Relaxed structures: P-4m2 Si3Ge(210) [diamond structure (310)] on Pm-3m KMgF3(100)

2 cells of Si3Ge(210) on 6 of KMgF3(100), with [001] along [011]; the film is strained by +1.6% and −3.1% in the plane and +0.5% along its normal. The learned potential PET-MAD placed the film on the substrate, for up to three pairs of terminations. DFT then relaxed up to 6 Å on each side of the interface, with the rest of the substrate held and the rest of the film rigid, and the same atoms of each slab alone.

The interface (F90Ge26H12K30Mg30Si78), relaxed in r2SCAN+rVV10:
266
Lattice="3.95 3.95 0 -11.85 11.85 0 0 0 57.6" pbc="T T F"
F 1.971 1.975 7.104
F -1.979 5.925 7.104
F 1.971 5.925 7.104
F -5.929 9.875 7.104
F -1.979 9.875 7.104
F -5.929 13.825 7.104
K -0.001 3.949 7.179
K 3.949 3.949 7.179
K -3.951 7.899 7.179
K -0.001 7.899 7.179
K -7.901 11.849 7.179
K -3.951 11.849 7.179
F -0.002 1.975 9.098
Mg 1.972 1.975 9.083
F -1.976 3.95 9.099
F 1.974 3.95 9.099
F -3.952 5.925 9.098
Mg -1.978 5.925 9.083
F -0.002 5.925 9.098
Mg 1.972 5.925 9.083
F -5.926 7.9 9.099
F -1.976 7.9 9.099
F -7.902 9.875 9.098
Mg -5.928 9.875 9.083
F -3.952 9.875 9.098
Mg -1.978 9.875 9.083
F -9.876 11.85 9.099
F -5.926 11.85 9.099
F -7.902 13.825 9.098
Mg -5.928 13.825 9.083
F 1.973 1.975 11.075
K -0.003 3.946 11.087
K 3.947 3.946 11.087
F -1.977 5.925 11.075
F 1.973 5.925 11.075
K -3.953 7.896 11.087
K -0.003 7.896 11.087
F -5.927 9.875 11.075
F -1.977 9.875 11.075
K -7.903 11.846 11.087
K -3.953 11.846 11.087
F -5.927 13.825 11.075
Mg -1.975 1.975 13.061
F 0 1.975 13.061
Mg 1.975 1.975 13.061
F -1.975 3.95 13.061
F 1.975 3.95 13.061
Mg -5.925 5.925 13.061
F -3.95 5.925 13.061
Mg -1.975 5.925 13.061
F 0 5.925 13.061
F -5.925 7.9 13.061
F -1.975 7.9 13.061
Mg -9.875 9.875 13.061
F -7.9 9.875 13.061
Mg -5.925 9.875 13.061
F -3.95 9.875 13.061
F -9.875 11.85 13.061
F -5.925 11.85 13.061
F -7.9 13.825 13.061
K 0 0 15.036
F -1.975 1.975 15.036
F 1.975 1.975 15.036
K -3.95 3.95 15.036
K 0 3.95 15.036
F -5.925 5.925 15.036
F -1.975 5.925 15.036
K -7.9 7.9 15.036
K -3.95 7.9 15.036
F -9.875 9.875 15.036
F -5.925 9.875 15.036
K -7.9 11.85 15.036
Mg -1.975 1.975 17.011
F 0 1.975 17.011
Mg 1.975 1.975 17.011
F -1.975 3.95 17.011
F 1.975 3.95 17.011
Mg -5.925 5.925 17.011
F -3.95 5.925 17.011
Mg -1.975 5.925 17.011
F 0 5.925 17.011
F -5.925 7.9 17.011
F -1.975 7.9 17.011
Mg -9.875 9.875 17.011
F -7.9 9.875 17.011
Mg -5.925 9.875 17.011
F -3.95 9.875 17.011
F -9.875 11.85 17.011
F -5.925 11.85 17.011
F -7.9 13.825 17.011
K 0 0 18.986
F -1.975 1.975 18.986
F 1.975 1.975 18.986
K -3.95 3.95 18.986
K 0 3.95 18.986
F -5.925 5.925 18.986
F -1.975 5.925 18.986
K -7.9 7.9 18.986
K -3.95 7.9 18.986
F -9.875 9.875 18.986
F -5.925 9.875 18.986
K -7.9 11.85 18.986
F -3.916 5.934 20.932
F -5.911 7.928 20.939
F -0.018 1.956 20.974
F -1.963 3.945 20.97
F 1.961 3.939 21.011
Mg -5.896 5.947 20.963
Mg -1.958 5.927 20.976
F 0.008 5.918 20.968
Mg 1.965 5.924 20.979
F -1.948 7.905 20.982
F -7.906 9.887 20.968
Mg -5.921 9.889 20.979
F -3.94 9.899 20.989
F -9.893 11.832 20.961
F -5.929 11.858 20.971
Mg -9.893 13.804 20.969
F -7.909 13.811 21.002
Mg -5.927 13.817 20.974
F -5.792 6.005 22.895
K -7.833 7.92 22.935
K -3.885 7.951 22.938
F -9.931 13.735 22.939
F -2.006 2.031 22.999
K -0.029 3.915 22.968
K 3.894 3.897 22.974
K -3.939 4.006 22.952
F -1.91 5.861 22.983
F -9.84 9.861 22.993
F -6.008 9.922 22.98
K -7.933 11.826 22.97
F -3.757 9.968 24.658
F 1.896 3.807 24.848
F -3.849 5.988 24.796
F -5.879 7.998 24.837
F -1.847 8.055 24.828
F -0.101 1.891 24.947
Mg 1.853 1.861 24.903
F -0.026 5.866 24.932
Mg -5.798 6.048 24.928
Mg -5.606 9.905 24.95
F -9.965 11.753 24.924
F -6.007 11.841 24.88
Mg -6.148 13.771 24.94
Mg 1.914 5.705 24.952
Mg -1.949 6.185 24.956
F -8.048 13.716 25.004
F -2.029 3.782 25.5
F -8.164 9.84 25.664
Si -1.892 4.076 27.248
Si -7.805 9.895 27.39
Si -5.449 9.996 27.592
Ge -2.827 6.183 27.731
Si 0.383 4.181 27.753
Si -5.172 6.239 28.211
Ge -8.894 11.871 28.184
Si -11.207 12.239 28.33
Si 0.964 6.338 28.466
Si -5.008 12.123 28.517
Ge -5.239 8.379 29.323
Ge 0.713 2.55 29.407
Si -1.205 6.699 29.375
Si -7.089 12.703 29.413
Si -1.466 8.866 30.18
Si -1.498 2.778 30.278
Si -7.411 8.601 30.276
Si -7.395 14.814 30.277
Si -3.658 8.961 31.047
Ge -7.61 10.89 31.038
Si 2.274 3.083 31.114
Ge -1.677 5.043 31.07
Si -3.891 5.218 31.955
Si 2.028 5.22 32.02
Si -9.783 11.147 31.989
Si -3.901 11.092 32.025
Si -0.131 5.462 32.846
Ge -4.077 7.415 32.838
Si -6.056 11.387 32.846
Ge -10.002 13.34 32.838
Si -0.35 1.652 33.718
Si -6.275 7.577 33.718
Si -0.332 7.621 33.725
Si -6.257 13.546 33.725
Ge -0.522 3.86 34.577
Si -2.501 7.832 34.584
Ge -6.447 9.785 34.577
Si -8.426 13.757 34.584
Si -2.72 4.022 35.456
Si 3.223 4.066 35.464
Si -8.645 9.947 35.456
Si -2.702 9.991 35.464
Si 1.054 4.277 36.323
Ge -2.892 6.23 36.316
Si -4.871 10.202 36.323
Ge -8.817 12.155 36.316
Si -5.09 6.391 37.195
Si 0.853 6.436 37.203
Si -11.014 12.316 37.195
Si -5.072 12.361 37.203
Ge 0.663 2.675 38.055
Si -1.316 6.647 38.062
Ge -5.262 8.6 38.055
Si -7.241 12.572 38.062
Si -1.535 2.837 38.934
Si -7.46 8.761 38.934
Si -1.517 8.806 38.941
Si -7.442 14.731 38.941
Si 2.239 3.092 39.801
Ge -1.707 5.045 39.793
Si -3.686 9.017 39.801
Ge -7.632 10.97 39.793
Si -3.905 5.207 40.673
Si 2.038 5.251 40.68
Si -9.829 11.132 40.673
Si -3.887 11.176 40.68
Si -0.131 5.462 41.54
Ge -4.077 7.415 41.532
Si -6.056 11.387 41.54
Ge -10.002 13.34 41.532
Si -0.35 1.652 42.411
Si -6.275 7.577 42.411
Si -0.332 7.621 42.419
Si -6.257 13.546 42.419
Ge -0.522 3.86 43.271
Si -2.501 7.832 43.278
Ge -6.447 9.785 43.271
Si -8.426 13.757 43.278
Si -2.732 4.039 44.145
Si 3.215 4.073 44.148
Si -8.657 9.964 44.145
Si -2.71 9.998 44.148
Si 1.055 4.295 45.019
Ge -2.923 6.24 45.016
Si -4.87 10.22 45.019
Ge -8.848 12.165 45.016
Si -5.128 6.451 45.881
Si 0.836 6.458 45.886
Si -11.053 12.376 45.881
Si -5.089 12.383 45.886
Si -1.326 6.658 46.735
Si -7.251 12.583 46.735
Ge 0.602 2.734 46.765
Ge -5.323 8.659 46.765
Si -1.616 8.815 47.544
Si -7.541 14.739 47.544
Si -1.602 2.91 47.642
Si -7.527 8.835 47.642
Si 2.2 3.128 48.485
Ge -1.622 5.116 48.516
Si -3.725 9.053 48.485
Ge -7.547 11.041 48.516
H -4.627 5.075 48.676
H -10.552 11 48.676
Si 2.356 5.285 49.382
H -2.837 5.473 49.356
Si -3.569 11.21 49.382
H -8.762 11.398 49.356
H -0.443 5.219 49.474
H -6.368 11.144 49.474
H 2.044 2.104 49.562
H -3.881 8.029 49.562
H -0.241 1.412 50.002
H -6.166 7.337 50.002
H 1.386 5.604 50.458
H -4.539 11.529 50.458

The strained slab of P-4m2 Si3Ge(210) [diamond structure (310)] alone (Ge26H12Si78), relaxed in r2SCAN+rVV10:
116
Lattice="3.95 3.95 0 -11.85 11.85 0 0 0 38.4" pbc="T T F"
Si -1.957 3.991 7.243
Si -7.88 9.915 7.244
Si 0.08 4.277 8.374
Ge -2.896 5.796 8.419
Si -5.843 10.2 8.374
Ge -8.82 11.72 8.42
Si -5.241 6.225 8.615
Si -11.165 12.151 8.617
Si 1.005 6.408 8.807
Si -4.919 12.332 8.807
Ge 0.761 2.469 9.74
Si -1.163 6.727 9.743
Ge -5.163 8.392 9.739
Si -7.087 12.651 9.744
Si -1.465 2.709 10.639
Si -7.389 8.633 10.639
Si -1.43 8.871 10.612
Si -7.354 14.796 10.613
Ge -1.634 4.984 11.44
Ge -7.559 10.907 11.44
Si 2.311 3.046 11.473
Si -3.615 8.971 11.473
Si -3.838 5.199 12.354
Si 2.078 5.184 12.399
Si -9.761 11.124 12.354
Si -3.847 11.109 12.399
Si -0.084 5.445 13.229
Ge -4.029 7.398 13.222
Si -6.009 11.37 13.229
Ge -9.954 13.323 13.222
Si -0.302 1.634 14.101
Si -6.227 7.559 14.101
Si -0.284 7.603 14.108
Si -6.209 13.528 14.108
Ge -0.474 3.843 14.96
Si -2.454 7.815 14.968
Ge -6.399 9.768 14.96
Si -8.379 13.74 14.968
Si -2.672 4.004 15.84
Si 3.271 4.048 15.847
Si -8.597 9.929 15.84
Si -2.654 9.973 15.847
Si 1.101 4.26 16.707
Ge -2.844 6.213 16.699
Si -4.824 10.185 16.707
Ge -8.769 12.138 16.699
Si -5.042 6.374 17.579
Si 0.9 6.418 17.586
Si -10.967 12.299 17.579
Si -5.024 12.343 17.586
Ge 0.711 2.658 18.438
Si -1.269 6.63 18.445
Ge -5.214 8.583 18.438
Si -7.194 12.555 18.445
Si -1.487 2.819 19.317
Si -7.412 8.744 19.317
Si -1.469 8.788 19.325
Si -7.394 14.713 19.325
Si 2.286 3.075 20.184
Ge -1.659 5.028 20.177
Si -3.639 9 20.184
Ge -7.584 10.953 20.177
Si -3.857 5.189 21.056
Si 2.086 5.233 21.064
Si -9.782 11.114 21.056
Si -3.839 11.158 21.064
Si -0.084 5.445 21.923
Ge -4.029 7.398 21.916
Si -6.009 11.37 21.923
Ge -9.954 13.323 21.916
Si -0.302 1.634 22.795
Si -6.227 7.559 22.795
Si -0.284 7.603 22.802
Si -6.209 13.528 22.802
Ge -0.474 3.843 23.654
Si -2.454 7.815 23.662
Ge -6.399 9.768 23.654
Si -8.379 13.74 23.662
Si -2.684 4.022 24.528
Si 3.262 4.056 24.532
Si -8.609 9.947 24.528
Si -2.663 9.981 24.532
Si 1.103 4.278 25.402
Ge -2.875 6.222 25.4
Si -4.822 10.203 25.402
Ge -8.8 12.147 25.4
Si -5.081 6.434 26.265
Si 0.883 6.441 26.269
Si -11.006 12.358 26.265
Si -5.042 12.366 26.269
Ge 0.65 2.717 27.149
Si -1.278 6.641 27.118
Ge -5.275 8.642 27.149
Si -7.203 12.566 27.118
Si -1.569 8.797 27.927
Si -7.494 14.722 27.927
Si -1.554 2.893 28.025
Si -7.479 8.818 28.025
Si 2.248 3.11 28.869
Ge -1.574 5.099 28.9
Si -3.677 9.035 28.869
Ge -7.499 11.024 28.9
H -4.579 5.057 29.059
H -10.504 10.982 29.059
H -2.79 5.456 29.739
H -8.715 11.381 29.739
Si 2.404 5.268 29.765
Si -3.522 11.193 29.765
H -0.395 5.201 29.857
H -3.833 8.012 29.946
H -6.321 11.126 29.857
H -9.758 13.937 29.946
H -0.193 1.395 30.386
H -6.118 7.32 30.386
H 1.433 5.586 30.842
H -4.492 11.511 30.842

The interface (F90Ge26H12K30Mg30Si78), relaxed in r2SCAN+rVV10:
266
Lattice="3.95 3.95 0 -11.85 11.85 0 0 0 57.6" pbc="T T F"
F -0.003 1.976 6.861
F -1.984 3.95 6.861
F 1.966 3.949 6.861
F -3.953 5.926 6.861
F -0.003 5.926 6.861
F -5.934 7.899 6.861
F -1.984 7.899 6.861
F -7.903 9.876 6.861
F -3.953 9.876 6.861
F -9.884 11.85 6.861
F -5.934 11.85 6.861
F -7.903 13.826 6.861
Mg 1.971 1.976 6.97
Mg -1.979 5.926 6.97
Mg 1.971 5.926 6.97
Mg -5.929 9.876 6.97
Mg -1.979 9.876 6.97
Mg -5.929 13.826 6.97
F 1.974 1.975 8.909
K -0.003 3.949 8.854
K 3.947 3.949 8.854
F -1.976 5.925 8.909
F 1.974 5.925 8.909
K -3.953 7.899 8.854
K -0.003 7.899 8.854
F -5.926 9.875 8.909
F -1.976 9.875 8.909
K -7.903 11.849 8.854
K -3.953 11.849 8.854
F -5.926 13.825 8.909
Mg -1.974 1.976 10.89
F -0.002 1.975 10.882
Mg 1.976 1.976 10.89
F -1.979 3.95 10.882
F 1.971 3.95 10.882
Mg -5.924 5.926 10.89
F -3.952 5.925 10.882
Mg -1.974 5.926 10.89
F -0.002 5.925 10.882
F -5.929 7.901 10.882
F -1.979 7.901 10.882
Mg -9.874 9.876 10.89
F -7.902 9.874 10.882
Mg -5.924 9.876 10.89
F -3.952 9.874 10.882
F -9.879 11.851 10.882
F -5.929 11.851 10.882
F -7.902 13.825 10.882
K 0 0 12.871
F -1.975 1.975 12.871
F 1.975 1.975 12.871
K -3.95 3.95 12.871
K 0 3.95 12.871
F -5.925 5.925 12.871
F -1.975 5.925 12.871
K -7.9 7.9 12.871
K -3.95 7.9 12.871
F -9.875 9.875 12.871
F -5.925 9.875 12.871
K -7.9 11.85 12.871
Mg -1.975 1.975 14.846
F 0 1.975 14.846
Mg 1.975 1.975 14.846
F -1.975 3.95 14.846
F 1.975 3.95 14.846
Mg -5.925 5.925 14.846
F -3.95 5.925 14.846
Mg -1.975 5.925 14.846
F 0 5.925 14.846
F -5.925 7.9 14.846
F -1.975 7.9 14.846
Mg -9.875 9.875 14.846
F -7.9 9.875 14.846
Mg -5.925 9.875 14.846
F -3.95 9.875 14.846
F -9.875 11.85 14.846
F -5.925 11.85 14.846
F -7.9 13.825 14.846
K 0 0 16.82
F -1.975 1.975 16.82
F 1.975 1.975 16.82
K -3.95 3.95 16.82
K 0 3.95 16.82
F -5.925 5.925 16.82
F -1.975 5.925 16.82
K -7.9 7.9 16.82
K -3.95 7.9 16.82
F -9.875 9.875 16.82
F -5.925 9.875 16.82
K -7.9 11.85 16.82
Mg -1.975 1.975 18.796
F 0 1.975 18.796
Mg 1.975 1.975 18.796
F -1.975 3.95 18.796
F 1.975 3.95 18.796
Mg -5.925 5.925 18.796
F -3.95 5.925 18.796
Mg -1.975 5.925 18.796
F 0 5.925 18.796
F -5.925 7.9 18.796
F -1.975 7.9 18.796
Mg -9.875 9.875 18.796
F -7.9 9.875 18.796
Mg -5.925 9.875 18.796
F -3.95 9.875 18.796
F -9.875 11.85 18.796
F -5.925 11.85 18.796
F -7.9 13.825 18.796
F -2.032 2.033 20.82
F 1.968 1.996 20.771
K -3.948 3.949 20.765
K 0.042 3.915 20.794
F -1.97 5.925 20.756
K -7.904 7.905 20.793
K -3.985 7.93 20.786
F -1.92 9.816 20.819
F -9.873 9.878 20.763
F -5.903 9.856 20.769
K -11.839 11.849 20.797
K -7.898 11.856 20.772
Mg -1.974 5.922 22.648
F 0.006 2.005 22.739
F -3.936 9.842 22.746
F -7.891 9.872 22.699
F -9.872 11.863 22.71
F -5.907 11.852 22.711
F -7.892 13.839 22.713
Mg -1.962 1.979 22.839
F 1.963 3.965 22.75
F -5.904 7.88 22.751
Mg -9.867 9.884 22.757
Mg -5.924 9.879 22.763
Mg -1.975 9.862 22.842
Mg -9.859 13.83 22.775
F -1.993 4.008 22.895
F -3.898 5.911 22.89
F -0.054 5.936 22.92
F -1.961 7.839 22.893
K -7.867 11.839 24.624
F -9.864 9.911 24.698
F -5.947 9.89 24.701
F -9.824 13.81 24.73
F -1.898 1.972 24.756
K -3.947 3.953 24.819
K -7.921 7.952 24.799
K -4.142 8.037 24.834
F -1.981 9.845 24.786
K -11.78 11.828 24.812
K 0.18 3.794 24.922
F -2.372 6.015 25.814
Si -2.08 6.116 27.491
Si 0.287 6.227 27.761
Si -5.728 12.147 27.799
Si -8.038 12.093 27.968
Ge -3.188 8.065 28.369
Ge -9.204 14.086 28.352
Si 0.327 2.568 28.576
Si -5.508 8.407 28.562
Si -3.261 4.435 28.709
Si -9.289 10.312 28.762
Ge 0.396 4.738 29.614
Si -1.418 8.911 29.634
Ge -5.516 10.572 29.602
Si -7.414 14.877 29.668
Si 0.196 1.198 30.514
Si -1.795 4.884 30.527
Si -5.718 7.065 30.514
Si -7.71 10.81 30.52
Si 1.955 5.241 31.35
Ge -1.984 7.158 31.295
Si -3.962 11.161 31.333
Ge -7.906 13.1 31.309
Si -4.169 7.398 32.237
Si -10.098 13.322 32.239
Si -2.228 3.425 32.285
Si -8.16 9.344 32.283
Ge 1.54 3.667 33.099
Si -0.439 7.639 33.107
Ge -4.385 9.592 33.099
Si -6.364 13.564 33.107
Si -0.657 3.829 33.979
Si -4.59 5.848 33.986
Si -6.582 9.754 33.979
Si -10.515 11.773 33.986
Si 3.116 4.085 34.846
Ge -0.83 6.037 34.838
Si -2.809 10.009 34.846
Ge -6.755 11.962 34.838
Si -1.035 2.293 35.725
Si -3.027 6.199 35.718
Si -6.96 8.218 35.725
Si -8.952 12.124 35.718
Si 0.746 6.455 36.584
Ge -3.2 8.407 36.577
Si -5.179 12.379 36.584
Ge -9.125 14.332 36.577
Si 0.528 2.644 37.456
Si -3.405 4.663 37.464
Si -5.397 8.569 37.456
Si -9.33 10.588 37.464
Ge 0.355 4.852 38.316
Si -1.624 8.825 38.323
Ge -5.57 10.777 38.316
Si -7.549 14.749 38.323
Si 0.15 1.108 39.202
Si -1.842 5.014 39.195
Si -5.775 7.033 39.202
Si -7.767 10.939 39.195
Si 1.931 5.269 40.062
Ge -2.015 7.222 40.054
Si -3.994 11.194 40.062
Ge -7.94 13.147 40.054
Si -2.22 3.478 40.941
Si -4.212 7.384 40.934
Si -8.145 9.403 40.941
Si -10.137 13.309 40.934
Ge 1.54 3.667 41.793
Si -0.439 7.639 41.801
Ge -4.385 9.592 41.793
Si -6.364 13.564 41.801
Si -0.657 3.829 42.673
Si -4.59 5.848 42.68
Si -6.582 9.754 42.673
Si -10.515 11.773 42.68
Si 3.116 4.085 43.54
Ge -0.83 6.037 43.532
Si -2.809 10.009 43.54
Ge -6.755 11.962 43.532
Si -1.043 2.3 44.409
Si -3.039 6.216 44.406
Si -6.968 8.225 44.409
Si -8.964 12.141 44.406
Si 0.748 6.472 45.28
Ge -3.23 8.417 45.277
Si -5.177 12.397 45.28
Ge -9.155 14.342 45.277
Si 0.489 2.703 46.142
Si -3.422 4.685 46.147
Si -5.436 8.628 46.142
Si -9.347 10.61 46.147
Ge 0.295 4.911 47.026
Si -1.633 8.835 46.996
Ge -5.63 10.836 47.026
Si -7.558 14.76 46.996
Si 0.051 1.117 47.805
Si -5.874 7.042 47.805
Si -1.909 5.087 47.903
Si -7.834 11.012 47.903
Si 1.893 5.305 48.746
Si -4.032 11.23 48.746
Ge -1.929 7.293 48.777
Ge -7.854 13.218 48.777
H 0.991 1.327 48.937
H -4.934 7.252 48.937
Si -1.902 3.512 49.642
H -3.145 7.651 49.617
Si -7.827 9.437 49.642
H -9.07 13.576 49.617
H -0.751 7.396 49.735
H -6.676 13.321 49.735
H 1.737 4.282 49.823
H -4.188 10.207 49.823
H -0.548 3.589 50.264
H -6.473 9.514 50.264
H -2.872 3.831 50.719
H -8.797 9.756 50.719
